Relaxed crystal structures

SrTiO3 (Pm-3m), relaxed in r2SCAN+U:
{"group": "Pm-3m", "cell": {"a": 3.911}, "sites": [["Sr", "1a", 0, 0, 0], ["Ti", "1b", 0.5, 0.5, 0.5], ["O", "3c", 0, 0.5, 0.5]]}

SrBiFeTiO6 (R3), relaxed in r2SCAN+U:
{"group": "R3", "cell": {"a": 5.59, "c": 13.739}, "sites": [["Sr", "3a", 0, 0, 0], ["Bi", "3a", 0, 0, 0.475], ["Fe", "3a", 0, 0, 0.7575], ["Ti", "3a", 0, 0, 0.2496], ["O", "9b", 0.0209, 0.558, 0.0221], ["O", "9b", 0.1142, 0.3377, 0.8492]]}
